Relaxed structures from a DFT study of interstitial W inside the layer in free-standing monolayer 2H-WS2

They can include metastable forms and reference structures, such as a clean host or a free molecule. Learned potentials proposed many of the starting structures, and made any amorphous part.

A slab (S72W37, charge +1, net moment 1 μB), relaxed in rev-vdW-DF2:
109
Lattice="19.0394 0 0 -9.5197 16.4886 0 0 0 19" pbc="T T F"
S -0.002 2.2 7.738
S -7.616 15.387 7.738
S 7.612 15.387 7.734
S 3.182 1.837 7.949
S 6.357 1.838 7.922
S 9.519 1.836 7.922
S 12.681 1.838 7.922
S 15.857 1.837 7.949
S 4.77 4.586 7.922
S 7.936 4.582 7.922
S 11.101 4.582 7.922
S 14.267 4.586 7.922
S -1.618 4.654 7.929
S 1.615 4.653 7.929
S -3.18 7.348 7.919
S 3.178 7.348 7.919
S 6.35 7.325 7.922
S 9.519 7.323 7.922
S 12.688 7.325 7.922
S -0.001 7.356 7.917
S -4.746 10.061 7.919
S -1.583 10.079 7.92
S 1.581 10.079 7.92
S 4.745 10.061 7.919
S 7.933 10.063 7.922
S 11.105 10.062 7.922
S -6.298 12.761 7.929
S -3.15 12.81 7.917
S -0.001 12.819 7.92
S 3.148 12.81 7.917
S 6.297 12.761 7.929
S 9.519 12.814 7.95
S -4.683 15.561 7.929
S -1.567 15.567 7.919
S 1.566 15.567 7.919
S 4.681 15.561 7.929
W 19.037 -0.001 8.363
W 6.387 0.002 9.5
W 9.519 0.003 9.5
W 12.651 0.003 9.5
W -1.587 2.823 9.5
W 1.585 2.821 9.5
W 4.772 2.755 9.5
W 7.938 2.753 9.5
W 11.1 2.753 9.5
W 14.265 2.755 9.5
W -0.001 5.544 9.5
W 3.195 5.53 9.5
W 6.353 5.498 9.5
W 9.519 5.496 9.5
W 12.685 5.498 9.5
W 15.842 5.53 9.5
W 4.762 8.242 9.5
W 7.934 8.237 9.5
W 11.104 8.236 9.5
W 14.276 8.242 9.5
W -1.588 8.257 9.5
W 1.587 8.257 9.5
W -3.164 10.985 9.5
W -0.001 10.992 9.5
W 3.162 10.985 9.5
W 6.328 10.955 9.5
W 9.519 10.976 9.5
W 12.71 10.954 9.5
W -7.868 13.703 9.5
W -4.719 13.716 9.5
W -1.576 13.735 9.5
W 1.575 13.734 9.5
W 4.718 13.716 9.5
W 7.867 13.706 9.5
W 6.284 16.449 9.5
W -6.285 16.451 9.5
W 19.037 -0.001 10.636
S 3.182 1.837 11.051
S 6.357 1.838 11.078
S 9.519 1.836 11.078
S 12.681 1.839 11.078
S 15.857 1.837 11.05
S 4.77 4.586 11.078
S 7.936 4.582 11.078
S 11.101 4.582 11.078
S 14.267 4.586 11.078
S -1.618 4.654 11.071
S 1.615 4.653 11.071
S -3.18 7.348 11.081
S 3.178 7.348 11.081
S 6.35 7.325 11.078
S 9.519 7.323 11.078
S 12.688 7.325 11.078
S -0.001 7.356 11.083
S -4.746 10.061 11.081
S -1.583 10.079 11.081
S 1.581 10.079 11.081
S 4.745 10.061 11.081
S 7.933 10.062 11.078
S 11.105 10.062 11.078
S -6.298 12.761 11.072
S -3.15 12.81 11.083
S -0.001 12.819 11.081
S 3.148 12.81 11.083
S 6.297 12.761 11.071
S 9.519 12.814 11.05
S -4.683 15.561 11.071
S -1.567 15.567 11.081
S 1.566 15.567 11.081
S 4.681 15.561 11.071
S -0.002 2.2 11.262
S -7.616 15.387 11.262
S 7.612 15.387 11.266

A slab (S162W82, charge +1, net moment 1 μB), relaxed in r2SCAN+rVV10:
244
Lattice="28.5298 0 0 -14.2649 24.7075 0 0 0 19" pbc="T T F"
S 0 2.195 7.76
S -12.365 23.61 7.758
S 12.364 23.61 7.759
S 6.362 1.839 7.937
S 9.524 1.834 7.936
S 12.685 1.833 7.935
S 15.845 1.833 7.935
S 19.005 1.834 7.936
S 22.168 1.838 7.938
S 4.773 4.59 7.938
S 7.938 4.583 7.937
S 11.102 4.579 7.935
S 14.265 4.578 7.935
S 17.427 4.579 7.935
S 20.591 4.583 7.937
S 23.756 4.59 7.938
S -1.618 4.66 7.944
S 1.618 4.661 7.944
S 6.351 7.331 7.936
S 9.517 7.325 7.935
S 12.682 7.322 7.935
S 15.847 7.322 7.935
S 19.012 7.325 7.935
S 22.177 7.33 7.935
S -3.185 7.359 7.934
S 0 7.364 7.932
S 3.184 7.359 7.935
S -4.762 10.081 7.934
S -1.588 10.088 7.933
S 1.588 10.088 7.935
S 4.762 10.081 7.934
S 7.93 10.069 7.935
S 11.097 10.064 7.935
S 14.264 10.063 7.935
S 17.432 10.064 7.935
S 20.599 10.069 7.935
S -6.34 12.811 7.935
S -3.171 12.818 7.935
S 0 12.821 7.935
S 3.17 12.818 7.935
S 6.339 12.811 7.935
S 9.51 12.805 7.935
S 12.68 12.803 7.935
S 15.849 12.803 7.935
S 19.02 12.805 7.935
S -7.916 15.543 7.934
S 7.915 15.543 7.934
S 11.091 15.541 7.936
S 14.264 15.541 7.937
S 17.44 15.542 7.936
S -4.749 15.553 7.935
S -1.583 15.558 7.935
S 1.583 15.558 7.935
S 4.749 15.553 7.935
S -9.484 18.27 7.933
S -6.323 18.288 7.936
S -3.162 18.297 7.935
S 0 18.299 7.935
S 3.161 18.297 7.935
S 6.322 18.288 7.934
S 9.484 18.27 7.934
S 12.675 18.278 7.937
S 15.853 18.278 7.936
S -11.038 20.976 7.942
S -7.887 21.025 7.931
S -4.735 21.038 7.935
S -1.579 21.044 7.935
S 1.578 21.044 7.935
S 4.734 21.038 7.934
S 7.887 21.025 7.932
S 11.037 20.976 7.944
S -9.421 23.779 7.943
S -6.3 23.786 7.934
S -3.154 23.791 7.934
S 0 23.792 7.935
S 3.153 23.791 7.934
S 6.3 23.786 7.934
S 9.42 23.778 7.944
S 3.185 1.84 7.964
S 25.344 1.839 7.964
S 14.264 21.028 7.963
W -0.001 0 8.372
W 6.395 0 9.499
W 9.535 0.001 9.499
W 12.687 0.002 9.499
W 15.842 0.002 9.499
W 18.994 0.001 9.499
W 22.134 0 9.5
W 11.104 2.75 9.499
W 14.265 2.749 9.499
W 17.425 2.75 9.499
W -1.592 2.83 9.501
W 1.592 2.83 9.501
W 4.775 2.757 9.501
W 7.942 2.752 9.5
W 20.587 2.752 9.5
W 23.754 2.757 9.501
W -3.198 5.538 9.5
W 3.198 5.538 9.501
W 6.355 5.502 9.5
W 9.52 5.496 9.499
W 12.683 5.494 9.499
W 15.846 5.494 9.499
W 19.009 5.496 9.5
W 22.174 5.502 9.5
W 0 5.551 9.5
W 7.933 8.241 9.499
W 11.099 8.237 9.499
W 14.265 8.236 9.499
W 17.43 8.237 9.499
W 20.596 8.241 9.499
W -1.591 8.266 9.499
W 1.59 8.266 9.499
W 4.769 8.257 9.499
W 23.76 8.256 9.499
W -3.175 10.994 9.499
W 0 10.997 9.499
W 3.174 10.994 9.499
W 6.345 10.986 9.499
W 9.513 10.979 9.499
W 12.681 10.976 9.499
W 15.848 10.976 9.499
W 19.016 10.979 9.499
W 22.184 10.986 9.499
W -4.755 13.727 9.499
W -1.585 13.731 9.499
W 1.585 13.731 9.499
W 4.754 13.727 9.499
W 7.923 13.719 9.499
W 11.094 13.716 9.499
W 14.265 13.715 9.499
W 17.435 13.716 9.499
W 20.606 13.719 9.499
W -9.498 16.449 9.499
W 9.498 16.449 9.5
W -6.332 16.461 9.499
W -3.166 16.469 9.499
W 0 16.472 9.499
W 3.165 16.469 9.499
W 6.331 16.461 9.499
W 12.677 16.453 9.5
W 15.852 16.453 9.5
W -11.068 19.168 9.498
W -7.902 19.197 9.498
W -4.742 19.209 9.499
W -1.581 19.214 9.499
W 1.58 19.214 9.499
W 4.741 19.209 9.499
W 7.901 19.197 9.499
W 11.068 19.168 9.5
W 14.265 19.193 9.5
W -12.61 21.914 9.499
W -9.458 21.932 9.498
W 9.457 21.932 9.5
W 12.609 21.914 9.5
W -6.311 21.952 9.498
W -3.157 21.96 9.499
W 0 21.961 9.499
W 3.156 21.96 9.499
W 6.311 21.952 9.499
W -11.019 24.671 9.5
W 11.018 24.671 9.501
W 0 0 10.627
S 3.186 1.839 11.038
S 25.344 1.839 11.038
S 14.265 21.028 11.036
S 6.362 1.838 11.063
S 9.524 1.834 11.063
S 12.685 1.833 11.063
S 15.845 1.833 11.063
S 19.005 1.834 11.063
S 22.167 1.838 11.063
S 4.773 4.59 11.064
S 7.938 4.583 11.063
S 11.102 4.579 11.063
S 14.265 4.578 11.064
S 17.427 4.579 11.063
S 20.591 4.583 11.063
S 23.757 4.591 11.063
S -1.618 4.661 11.057
S 1.617 4.661 11.057
S 6.351 7.331 11.063
S 9.517 7.325 11.063
S 12.682 7.322 11.064
S 15.847 7.322 11.064
S 19.012 7.325 11.063
S 22.177 7.331 11.064
S -3.185 7.36 11.064
S -0.001 7.365 11.066
S 3.184 7.359 11.065
S -4.762 10.081 11.064
S -1.588 10.089 11.065
S 1.588 10.088 11.064
S 4.762 10.081 11.064
S 7.93 10.069 11.063
S 11.097 10.064 11.064
S 14.264 10.063 11.064
S 17.432 10.064 11.064
S 20.599 10.069 11.063
S -6.34 12.811 11.064
S -3.171 12.818 11.064
S 0 12.821 11.064
S 3.17 12.818 11.064
S 6.339 12.811 11.064
S 9.51 12.805 11.063
S 12.68 12.803 11.063
S 15.849 12.803 11.063
S 19.02 12.805 11.063
S -7.916 15.543 11.064
S 7.915 15.543 11.064
S 11.091 15.542 11.063
S 14.265 15.541 11.063
S 17.44 15.542 11.062
S -4.749 15.553 11.064
S -1.583 15.558 11.064
S 1.583 15.558 11.064
S 4.749 15.553 11.064
S -9.484 18.27 11.064
S -6.323 18.288 11.063
S -3.162 18.297 11.064
S 0 18.299 11.064
S 3.161 18.297 11.064
S 6.322 18.288 11.064
S 9.483 18.27 11.065
S 12.676 18.278 11.063
S 15.854 18.278 11.062
S -11.037 20.976 11.055
S -7.887 21.025 11.065
S -4.735 21.038 11.064
S -1.579 21.044 11.064
S 1.578 21.044 11.064
S 4.734 21.038 11.064
S 7.886 21.025 11.066
S 11.037 20.976 11.056
S -9.42 23.777 11.055
S -6.3 23.785 11.064
S -3.154 23.791 11.064
S 0 23.792 11.064
S 3.153 23.791 11.064
S 6.299 23.785 11.065
S 9.42 23.778 11.056
S 0 2.194 11.241
S -12.365 23.609 11.241
S 12.364 23.61 11.242

A slab (S72W37), relaxed in rev-vdW-DF2:
109
Lattice="19.0394 0 0 -9.5197 16.4886 0 0 0 19" pbc="T T F"
S 0 2.191 7.698
S -7.622 15.392 7.697
S 7.623 15.393 7.699
S 3.175 1.833 7.95
S 6.353 1.836 7.922
S 9.52 1.835 7.922
S 12.687 1.836 7.922
S 15.865 1.833 7.95
S -1.61 4.637 7.929
S 1.611 4.637 7.929
S 4.767 4.584 7.922
S 7.936 4.582 7.922
S 11.104 4.582 7.922
S 14.273 4.584 7.922
S -3.176 7.344 7.919
S 3.177 7.344 7.919
S 6.349 7.327 7.922
S 9.52 7.326 7.922
S 12.691 7.327 7.922
S 0.001 7.35 7.917
S -4.747 10.065 7.918
S -1.582 10.078 7.918
S 1.583 10.079 7.918
S 4.749 10.066 7.919
S 7.934 10.069 7.922
S 11.106 10.069 7.922
S -6.309 12.776 7.929
S -3.154 12.813 7.916
S 0.001 12.82 7.918
S 3.155 12.814 7.917
S 6.31 12.776 7.93
S -4.698 15.565 7.929
S -1.571 15.568 7.918
S 1.572 15.568 7.919
S 4.7 15.565 7.93
S 9.52 12.822 7.95
W 0.001 0 8.361
W 6.379 0 9.498
W 9.52 0.001 9.498
W 12.661 0 9.499
W -1.578 2.804 9.5
W 1.578 2.804 9.5
W 4.768 2.753 9.499
W 7.937 2.751 9.498
W 11.103 2.751 9.498
W 14.272 2.753 9.499
W -3.189 5.524 9.499
W 0 5.535 9.499
W 3.19 5.524 9.499
W 6.351 5.497 9.498
W 9.52 5.496 9.498
W 12.689 5.497 9.498
W -4.76 8.244 9.498
W 4.761 8.244 9.498
W 7.935 8.24 9.498
W 11.106 8.24 9.498
W -1.586 8.255 9.498
W 1.587 8.255 9.498
W -6.33 10.964 9.498
W -3.163 10.987 9.497
W 0.001 10.992 9.497
W 3.164 10.987 9.498
W 6.331 10.965 9.499
W 9.52 10.983 9.499
W -7.88 13.72 9.5
W -4.725 13.721 9.498
W -1.577 13.735 9.497
W 1.578 13.735 9.498
W 4.727 13.721 9.499
W 7.881 13.72 9.501
W -6.302 16.453 9.499
W 6.303 16.454 9.5
W 0.002 -0.001 10.64
S 3.176 1.833 11.049
S 15.864 1.834 11.05
S 6.354 1.836 11.075
S 9.52 1.834 11.074
S 12.686 1.836 11.075
S -1.61 4.638 11.069
S 1.611 4.638 11.07
S 4.767 4.584 11.075
S 7.936 4.581 11.074
S 11.104 4.582 11.074
S 14.273 4.584 11.075
S -3.176 7.345 11.077
S 3.177 7.345 11.078
S 6.349 7.327 11.075
S 9.52 7.325 11.074
S 12.691 7.327 11.074
S 0 7.351 11.08
S -4.747 10.065 11.077
S -1.582 10.079 11.077
S 1.583 10.079 11.077
S 4.748 10.065 11.078
S 7.934 10.068 11.076
S 11.107 10.068 11.075
S -6.307 12.774 11.069
S -3.153 12.813 11.079
S 0 12.82 11.076
S 3.154 12.813 11.08
S 6.309 12.775 11.07
S 9.521 12.822 11.05
S -4.697 15.564 11.069
S -1.57 15.567 11.077
S 1.571 15.567 11.077
S 4.698 15.565 11.069
S 0 2.192 11.303
S -7.62 15.392 11.303
S 7.622 15.393 11.303

A slab (S162W82), relaxed in r2SCAN+rVV10:
244
Lattice="28.5298 0 0 -14.2649 24.7075 0 0 0 19" pbc="T T F"
S 0 2.186 7.719
S -12.372 23.614 7.718
S 12.373 23.615 7.719
S 6.356 1.835 7.942
S 9.521 1.832 7.945
S 12.684 1.832 7.946
S 15.846 1.832 7.946
S 19.009 1.833 7.944
S 22.174 1.835 7.941
S -1.611 4.643 7.947
S 1.612 4.642 7.947
S 4.768 4.587 7.942
S 7.935 4.581 7.945
S 11.1 4.578 7.946
S 14.265 4.578 7.947
S 17.43 4.578 7.946
S 20.595 4.581 7.944
S 23.762 4.587 7.942
S 6.348 7.329 7.945
S 9.515 7.324 7.946
S 12.682 7.322 7.947
S 15.848 7.322 7.947
S 19.015 7.324 7.946
S 22.183 7.33 7.945
S -3.18 7.353 7.941
S 0 7.357 7.939
S 3.18 7.353 7.942
S -4.76 10.079 7.944
S -1.588 10.085 7.944
S 1.587 10.086 7.944
S 4.76 10.079 7.944
S 7.928 10.069 7.946
S 11.097 10.065 7.947
S 14.265 10.064 7.947
S 17.433 10.065 7.946
S 20.602 10.069 7.946
S -6.339 12.812 7.945
S -3.169 12.818 7.945
S 0 12.821 7.945
S 3.17 12.818 7.945
S 6.339 12.812 7.945
S 9.509 12.807 7.946
S 12.68 12.805 7.946
S 15.85 12.805 7.946
S 19.021 12.807 7.946
S -7.916 15.546 7.944
S 7.916 15.546 7.944
S 11.091 15.546 7.944
S 14.265 15.545 7.944
S 17.438 15.545 7.944
S -4.749 15.554 7.945
S -1.583 15.558 7.946
S 1.583 15.558 7.946
S 4.749 15.554 7.945
S -9.487 18.277 7.941
S -6.323 18.291 7.943
S -3.162 18.297 7.945
S 0 18.3 7.946
S 3.162 18.297 7.945
S 6.324 18.29 7.943
S 9.488 18.277 7.941
S 12.677 18.285 7.942
S 15.854 18.285 7.941
S -11.05 20.991 7.946
S -7.893 21.029 7.938
S -4.737 21.039 7.943
S -1.579 21.043 7.945
S 1.579 21.043 7.945
S 4.737 21.039 7.943
S 7.894 21.029 7.938
S 11.05 20.991 7.946
S -9.438 23.781 7.946
S -6.307 23.785 7.941
S -3.156 23.79 7.944
S 0 23.791 7.945
S 3.156 23.79 7.944
S 6.307 23.785 7.941
S 9.439 23.782 7.946
S 3.18 1.836 7.965
S 25.35 1.836 7.964
S 14.265 21.035 7.964
W 0.001 0 8.367
W 6.383 -0.002 9.504
W 9.53 -0.001 9.507
W 12.686 0.001 9.509
W 15.844 0.001 9.509
W 19.001 0 9.507
W 22.147 -0.002 9.503
W 7.937 2.75 9.506
W 11.101 2.748 9.509
W 14.265 2.747 9.51
W 17.428 2.748 9.508
W 20.593 2.75 9.506
W -1.584 2.809 9.501
W 1.584 2.809 9.502
W 4.77 2.753 9.503
W 23.76 2.754 9.503
W -3.189 5.529 9.504
W 0 5.539 9.504
W 3.19 5.529 9.505
W 6.35 5.498 9.507
W 9.517 5.494 9.509
W 12.682 5.493 9.51
W 15.848 5.493 9.51
W 19.013 5.494 9.508
W 22.18 5.499 9.506
W 7.93 8.24 9.509
W 11.098 8.237 9.51
W 14.265 8.236 9.51
W 17.432 8.237 9.51
W 20.599 8.24 9.508
W -4.764 8.253 9.507
W -1.588 8.261 9.506
W 1.589 8.261 9.507
W 4.764 8.253 9.508
W -6.343 10.986 9.509
W -3.173 10.992 9.508
W 0 10.995 9.508
W 3.173 10.992 9.509
W 6.343 10.986 9.509
W 9.512 10.98 9.51
W 12.681 10.978 9.51
W 15.849 10.978 9.51
W 19.018 10.98 9.509
W -7.922 13.721 9.509
W -4.753 13.727 9.509
W -1.585 13.731 9.51
W 1.585 13.731 9.51
W 4.754 13.727 9.509
W 7.923 13.721 9.509
W 11.094 13.72 9.508
W 14.265 13.719 9.508
W 17.436 13.719 9.508
W -9.5 16.455 9.507
W -6.332 16.464 9.508
W -3.166 16.47 9.51
W 0 16.472 9.51
W 3.166 16.47 9.51
W 6.332 16.464 9.508
W 9.5 16.455 9.507
W 12.678 16.459 9.506
W 15.852 16.459 9.506
W -11.071 19.18 9.504
W -7.904 19.201 9.506
W -4.743 19.21 9.508
W -1.581 19.214 9.51
W 1.581 19.214 9.51
W 4.743 19.21 9.508
W 7.905 19.201 9.506
W 11.072 19.181 9.504
W 14.265 19.2 9.503
W -12.624 21.931 9.501
W -9.467 21.938 9.503
W 9.468 21.938 9.503
W 12.625 21.931 9.501
W -6.316 21.952 9.506
W -3.159 21.959 9.509
W 0 21.961 9.509
W 3.159 21.959 9.508
W 6.317 21.952 9.506
W -11.04 24.674 9.501
W 11.041 24.675 9.5
W 0.001 -0.001 10.628
S 3.178 1.834 11.039
S 25.351 1.835 11.038
S 14.265 21.037 11.038
S 6.354 1.834 11.067
S 9.519 1.832 11.07
S 12.683 1.832 11.073
S 15.847 1.832 11.072
S 19.011 1.832 11.07
S 22.176 1.834 11.066
S -1.611 4.64 11.059
S 1.611 4.64 11.059
S 4.766 4.585 11.067
S 7.933 4.58 11.07
S 11.099 4.578 11.072
S 14.265 4.577 11.073
S 17.431 4.578 11.072
S 20.597 4.58 11.069
S 23.764 4.585 11.067
S -3.179 7.35 11.07
S 3.179 7.35 11.071
S 6.346 7.328 11.07
S 9.514 7.323 11.072
S 12.681 7.322 11.074
S 15.849 7.322 11.073
S 19.016 7.323 11.072
S 22.184 7.328 11.07
S 0 7.354 11.072
S -4.759 10.077 11.072
S -1.587 10.083 11.071
S 1.587 10.084 11.072
S 4.759 10.078 11.073
S 7.928 10.068 11.073
S 11.096 10.065 11.073
S 14.265 10.065 11.073
S 17.434 10.065 11.073
S 20.602 10.068 11.072
S -6.339 12.812 11.073
S -3.17 12.817 11.073
S 0 12.819 11.074
S 3.17 12.817 11.073
S 6.339 12.812 11.073
S 9.51 12.808 11.072
S 12.68 12.807 11.072
S 15.85 12.807 11.072
S 19.02 12.808 11.072
S -7.917 15.547 11.072
S 7.917 15.547 11.072
S 11.092 15.548 11.07
S 14.265 15.548 11.069
S 17.437 15.548 11.07
S -4.75 15.554 11.073
S -1.583 15.558 11.074
S 1.583 15.558 11.074
S 4.75 15.554 11.073
S -9.489 18.279 11.07
S -6.325 18.292 11.073
S -3.163 18.298 11.074
S 0 18.3 11.074
S 3.163 18.298 11.073
S 6.326 18.292 11.072
S 9.49 18.279 11.07
S 12.677 18.288 11.066
S 15.853 18.288 11.066
S -11.051 20.992 11.058
S -7.896 21.03 11.071
S -4.739 21.04 11.072
S -1.58 21.044 11.073
S 1.58 21.044 11.073
S 4.739 21.04 11.072
S 7.896 21.031 11.071
S 11.052 20.993 11.058
S -9.441 23.782 11.058
S -6.31 23.785 11.07
S -3.158 23.79 11.073
S 0 23.791 11.073
S 3.158 23.79 11.072
S 6.31 23.786 11.069
S 9.442 23.782 11.058
S 0 2.183 11.282
S -12.373 23.615 11.282
S 12.374 23.616 11.281

A slab (S72W37, charge -1, net moment 1 μB), relaxed in rev-vdW-DF2:
109
Lattice="19.0394 0 0 -9.5197 16.4886 0 0 0 19" pbc="T T F"
S 0.02 2.156 7.741
S -7.637 15.426 7.736
S 7.564 15.361 7.665
S 3.193 1.843 7.944
S 6.361 1.838 7.924
S 9.524 1.835 7.925
S 12.689 1.834 7.924
S -1.603 4.635 7.923
S 1.615 4.638 7.927
S 4.772 4.59 7.925
S 7.941 4.585 7.925
S 11.109 4.583 7.926
S 14.279 4.579 7.927
S -3.174 7.343 7.922
S 0 7.347 7.921
S 3.176 7.345 7.921
S 6.351 7.331 7.925
S 9.523 7.33 7.926
S 12.694 7.329 7.925
S -4.747 10.068 7.922
S -1.584 10.077 7.921
S 1.577 10.075 7.921
S 4.741 10.062 7.921
S 7.933 10.073 7.924
S 11.105 10.077 7.927
S -6.306 12.782 7.923
S -3.156 12.814 7.92
S -0.005 12.816 7.921
S 3.144 12.807 7.918
S 6.293 12.764 7.93
S -4.695 15.568 7.927
S -1.57 15.566 7.92
S 1.565 15.563 7.921
S 4.681 15.558 7.93
S 15.872 1.823 7.951
S 9.515 12.837 7.952
W 9.451 16.444 8.342
W 6.384 -0.001 9.5
W 9.518 -0.001 9.501
W 14.276 2.744 9.501
W -1.578 2.822 9.501
W 1.612 2.816 9.5
W 4.778 2.758 9.5
W 7.943 2.753 9.501
W 11.107 2.751 9.501
W -3.179 5.522 9.501
W 0.001 5.53 9.501
W 3.19 5.528 9.501
W 6.356 5.502 9.501
W 9.524 5.499 9.501
W 12.694 5.498 9.501
W -4.758 8.245 9.5
W 4.758 8.244 9.501
W 7.936 8.244 9.501
W 11.109 8.245 9.5
W -1.586 8.255 9.501
W 1.586 8.254 9.501
W -6.326 10.974 9.5
W -3.163 10.987 9.501
W -0.004 10.99 9.501
W 3.156 10.983 9.501
W 6.322 10.959 9.501
W 9.515 10.993 9.5
W -7.862 13.712 9.5
W -4.728 13.724 9.5
W -1.578 13.734 9.501
W 1.57 13.73 9.501
W 4.712 13.713 9.501
W 7.855 13.719 9.5
W 6.289 16.434 9.5
W -6.275 16.475 9.5
W 3.131 16.485 9.501
W 9.451 16.443 10.655
S 15.872 1.822 11.05
S 9.515 12.837 11.049
S 3.192 1.842 11.057
S 6.361 1.838 11.077
S 9.524 1.835 11.076
S 12.689 1.834 11.077
S -1.603 4.635 11.078
S 1.615 4.637 11.074
S 4.772 4.589 11.077
S 7.941 4.585 11.076
S 11.109 4.583 11.075
S 14.279 4.579 11.074
S -3.175 7.343 11.079
S 0 7.347 11.081
S 3.176 7.345 11.081
S 6.351 7.331 11.076
S 9.523 7.33 11.075
S 12.694 7.329 11.076
S -4.747 10.068 11.079
S -1.584 10.077 11.081
S 1.577 10.075 11.081
S 4.741 10.062 11.081
S 7.933 10.073 11.077
S 11.105 10.077 11.074
S -6.306 12.782 11.078
S -3.156 12.815 11.081
S -0.005 12.816 11.081
S 3.144 12.808 11.084
S 6.294 12.764 11.071
S -4.695 15.568 11.073
S -1.571 15.566 11.081
S 1.565 15.563 11.081
S 4.681 15.558 11.071
S 0.02 2.155 11.259
S -7.637 15.426 11.263
S 7.564 15.361 11.335
